Relaxed crystal structures

Ca2ScVO6 (R3), relaxed in r2SCAN:
{"group": "R3", "cell": {"a": 5.471, "c": 13.415}, "sites": [["Ca", "3a", 0, 0, 0], ["Ca", "3a", 0, 0, 0.5061], ["Sc", "3a", 0, 0, 0.2424], ["V", "3a", 0, 0, 0.7412], ["O", "9b", 0.0856, 0.3174, 0.8087], ["O", "9b", 0.0995, 0.7412, 0.3149]]}

Bi2ScAlO6 (R3), relaxed in r2SCAN:
{"group": "R3", "cell": {"a": 5.562, "c": 13.917}, "sites": [["Bi", "3a", 0, 0, 0], ["Bi", "3a", 0, 0, 0.4987], ["Sc", "3a", 0, 0, 0.22], ["Al", "3a", 0, 0, 0.7152], ["O", "9b", 0.1106, 0.3357, 0.7819], ["O", "9b", 0.1221, 0.7579, 0.2891]]}

YAc2ScO6 (R3), relaxed in r2SCAN:
{"group": "R3", "cell": {"a": 5.993, "c": 14.498}, "sites": [["Ac", "3a", 0, 0, 0], ["Ac", "3a", 0, 0, 0.4973], ["Sc", "3a", 0, 0, 0.2372], ["Y", "3a", 0, 0, 0.7382], ["O", "9b", 0.0897, 0.3576, 0.8133], ["O", "9b", 0.08, 0.7466, 0.3105]]}

Ca2ScSbO6 (R3), relaxed in HSE06:
{"group": "R3", "cell": {"a": 5.567, "c": 13.803}, "sites": [["Ca", "3a", 0, 0, 0], ["Ca", "3a", 0, 0, 0.5001], ["Sc", "3a", 0, 0, 0.2336], ["Sb", "3a", 0, 0, 0.7309], ["O", "9b", 0.0801, 0.3308, 0.8065], ["O", "9b", 0.0903, 0.7372, 0.3103]]}

Bi2ScGaO6 (R3), relaxed in r2SCAN:
{"group": "R3", "cell": {"a": 5.636, "c": 14.108}, "sites": [["Bi", "3a", 0, 0, 0], ["Bi", "3a", 0, 0, 0.5002], ["Sc", "3a", 0, 0, 0.2189], ["Ga", "3a", 0, 0, 0.7168], ["O", "9b", 0.1071, 0.345, 0.7807], ["O", "9b", 0.1125, 0.7507, 0.2848]]}

Ca2ScTaO6 (R3), relaxed in r2SCAN:
{"group": "R3", "cell": {"a": 5.569, "c": 13.909}, "sites": [["Ca", "3a", 0, 0, 0], ["Ca", "3a", 0, 0, 0.5007], ["Sc", "3a", 0, 0, 0.2319], ["Ta", "3a", 0, 0, 0.7296], ["O", "9b", 0.0797, 0.3326, 0.8016], ["O", "9b", 0.0875, 0.7332, 0.3051]]}

Bi2ScInO6 (R3), relaxed in r2SCAN:
{"group": "R3", "cell": {"a": 5.806, "c": 14.532}, "sites": [["Bi", "3a", 0, 0, 0], ["Bi", "3a", 0, 0, 0.4998], ["Sc", "3a", 0, 0, 0.2148], ["In", "3a", 0, 0, 0.7156], ["O", "9b", 0.0968, 0.3682, 0.777], ["O", "9b", 0.0962, 0.7387, 0.2755]]}

Ca2ScNbO6 (C2/m), relaxed in r2SCAN:
{"group": "C2/m", "cell": {"a": 9.662, "b": 5.617, "c": 5.58, "beta": 125.57}, "sites": [["Ca", "4i", 0.2493, 0, 0.7702], ["Sc", "2a", 0, 0, 0], ["Nb", "2d", 0, 0.5, 0.5], ["O", "4i", 0.2585, 0, 0.3643], ["O", "8j", 0.0588, 0.2546, 0.8015]]}
